Relaxed structures from a DFT study of a proton bound to O at the 180° domain wall on (010) in polar orthorhombic (Pca21) Hf0.5Zr0.5O2

They can include metastable forms and reference structures, such as a clean host or a free molecule. Learned potentials proposed many of the starting structures, and made any amorphous part.

The defect with the wall at one place (HHf36O144Zr36, charge +1), relaxed in r2SCAN+rVV10:
217
Lattice="5.0629 5.2509 0 -5.0629 5.2509 0 -0.0001 0.0004 45.5355" pbc="T T T"
O -1.295 4.102 0.029
O 3.768 4.102 0.029
O -3.861 6.324 0.023
O 1.201 6.324 0.023
Hf -0.001 2.561 1.203
Zr -2.488 5.355 1.227
Zr 2.575 5.355 1.227
Hf -0.001 7.812 1.203
O 1.733 1.971 2.238
O 1.733 7.222 2.238
O -0.796 6.069 2.279
O 4.267 6.069 2.279
O -0.854 3.473 2.81
O -0.854 8.724 2.81
O -3.389 4.565 2.858
O 1.674 4.565 2.858
Zr -2.581 2.811 3.876
Zr 2.482 2.812 3.876
Hf -0.051 5.146 3.897
Hf -0.052 10.397 3.897
O -1.296 1.468 4.903
O -3.843 6.498 4.9
O 1.22 6.497 4.9
O -1.296 6.719 4.903
O 1.233 3.879 5.264
O -1.282 4.086 5.263
O 3.781 4.086 5.263
O 1.233 9.13 5.264
Hf -0.033 2.51 6.24
Zr -2.562 5.454 6.243
Zr 2.5 5.454 6.245
Hf -0.032 7.761 6.24
O 1.789 1.996 7.24
O 1.789 7.247 7.239
O -0.732 0.769 7.267
O -0.733 6.02 7.266
O -0.723 3.391 7.948
O -0.723 8.64 7.949
O -3.266 4.626 7.974
O 1.798 4.627 7.975
Zr -2.559 2.84 8.923
Zr 2.504 2.836 8.925
Hf -0.029 5.133 8.934
Hf -0.026 10.383 8.933
O 1.228 1.273 9.928
O -1.289 1.449 9.93
O 1.227 6.53 9.926
O -1.289 6.699 9.931
O 1.245 3.902 10.326
O -1.272 4.077 10.323
O 3.792 4.078 10.325
O 1.246 9.15 10.33
Hf -0.023 2.509 11.266
Zr -2.555 5.462 11.279
Zr 2.51 5.471 11.261
Hf -0.026 7.759 11.269
O -0.716 0.772 12.304
O 1.817 2.008 12.262
O -0.706 6.017 12.296
O 1.808 7.254 12.278
O -0.691 3.383 12.99
O -3.235 4.637 13.039
O 1.833 4.644 13.019
O -0.692 8.64 12.995
Zr 2.514 2.863 13.947
Zr -2.54 2.836 13.965
Hf 0.01 5.129 13.956
Hf -0.024 10.384 13.969
O 1.239 1.303 14.927
O -1.272 6.704 14.946
O -1.273 1.453 14.99
O 1.241 6.539 14.98
O -1.245 4.08 15.343
O 1.261 3.901 15.373
O 3.802 4.08 15.365
O 1.263 9.175 15.404
Zr -2.513 5.504 16.18
Hf -0.01 2.507 16.337
Zr 2.518 5.466 16.328
Hf -0.021 7.76 16.331
O 1.831 1.966 17.306
O -0.718 6.007 17.331
O 1.798 7.291 17.338
O -0.723 0.766 17.371
O -0.706 3.365 18.037
O -0.696 8.646 18.037
O 1.829 4.628 18.062
O -3.185 4.687 18.081
H -2.855 5.408 18.646
Zr 2.492 2.832 19.033
Hf -0.02 5.107 19.029
Zr -2.54 2.741 19.079
Hf 4.925 5.112 19.092
O -1.285 1.412 20.043
O -3.819 6.45 19.968
O 1.238 6.469 20.03
O -1.29 6.675 19.988
O 1.206 3.848 20.395
O 3.734 4.043 20.422
O -1.311 4.054 20.381
O 1.201 9.099 20.355
Hf -0.035 2.483 21.424
Zr -2.569 5.414 21.432
Hf -0.05 7.723 21.395
Zr 2.466 5.417 21.451
O 1.772 1.959 22.354
O -0.751 5.981 22.386
O 4.311 5.984 22.396
O 1.763 7.215 22.37
O -0.777 3.369 23.055
O -3.317 4.573 23.086
O 1.737 4.569 23.1
O -0.774 8.612 23.057
Zr -2.597 2.785 24.109
Zr 2.472 2.783 24.107
Hf -0.069 5.103 24.115
Hf -0.066 10.346 24.106
O -1.306 1.427 25.073
O -3.852 6.462 25.067
O 1.209 6.462 25.073
O -1.304 6.676 25.073
O 1.183 3.833 25.435
O -1.334 4.056 25.429
O 3.729 4.054 25.429
O 1.184 9.084 25.434
Hf -0.081 2.485 26.457
Zr -2.612 5.4 26.477
Zr 2.454 5.399 26.477
Hf -0.08 7.736 26.46
O 1.654 1.908 27.474
O -0.875 6.054 27.52
O 4.189 6.053 27.52
O 1.654 7.159 27.476
O -0.835 3.408 28.059
O -3.372 4.558 28.097
O 1.692 4.558 28.097
O -0.835 8.66 28.06
Zr -2.533 2.702 29.131
Zr 2.529 2.702 29.131
Hf -0.037 5.159 29.149
Hf -0.038 10.41 29.15
O -1.308 1.46 30.303
O 1.152 3.677 30.321
O -3.861 6.379 30.328
O 1.202 6.379 30.329
O -1.308 6.711 30.303
O 1.153 8.928 30.32
O -1.363 4.163 30.353
O 3.699 4.162 30.354
Hf -0.137 2.669 31.567
Zr -2.712 5.138 31.596
Zr 2.351 5.138 31.596
Hf -0.136 7.919 31.567
O -1.849 3.285 32.579
O 0.678 4.405 32.622
O -1.849 8.536 32.579
O 0.678 9.656 32.622
O 0.791 1.736 33.109
O 0.791 6.987 33.109
O -1.741 5.954 33.163
O 3.322 5.955 33.163
Zr -2.585 7.684 34.234
Zr 2.478 7.684 34.234
Hf -0.051 0.095 34.252
Hf -0.051 5.346 34.253
O 1.183 3.767 35.236
O -1.334 4.008 35.232
O 3.729 4.008 35.232
O 1.183 9.018 35.236
O -1.322 1.372 35.585
O -3.87 6.406 35.582
O 1.193 6.407 35.583
O -1.322 6.623 35.585
Hf -0.065 2.735 36.6
Zr -2.598 5.048 36.608
Zr 2.465 5.047 36.608
Hf -0.065 7.986 36.6
O -1.87 3.26 37.579
O 0.65 4.475 37.605
O -1.871 8.511 37.579
O 0.65 9.726 37.605
O 0.66 1.847 38.265
O -1.862 5.888 38.292
O 3.201 5.888 38.292
O 0.66 7.098 38.265
Hf -0.056 0.113 39.289
Hf -0.056 5.363 39.289
Zr -2.589 7.676 39.284
Zr 2.474 7.676 39.284
O 1.197 3.787 40.285
O -1.319 4.001 40.285
O 3.744 4.001 40.285
O 1.197 9.038 40.285
O -1.315 1.384 40.64
O -3.862 6.402 40.637
O 1.201 6.402 40.637
O -1.315 6.635 40.64
Hf -0.038 2.728 41.635
Hf -0.038 7.979 41.635
Zr -2.571 5.066 41.656
Zr 2.491 5.066 41.656
O -1.747 3.322 42.696
O 0.783 4.389 42.748
O -1.747 8.573 42.696
O 0.783 9.64 42.748
O 0.704 1.799 43.257
O -1.825 5.911 43.3
O 3.238 5.911 43.3
O 0.704 7.05 43.257
Zr 2.385 2.525 44.299
Hf -0.099 5.313 44.327
Hf 4.964 5.313 44.327
Zr 2.385 7.776 44.299
O -1.312 1.556 45.517
O 1.213 3.777 45.525
O -1.312 6.806 45.517
O 1.213 9.028 45.525
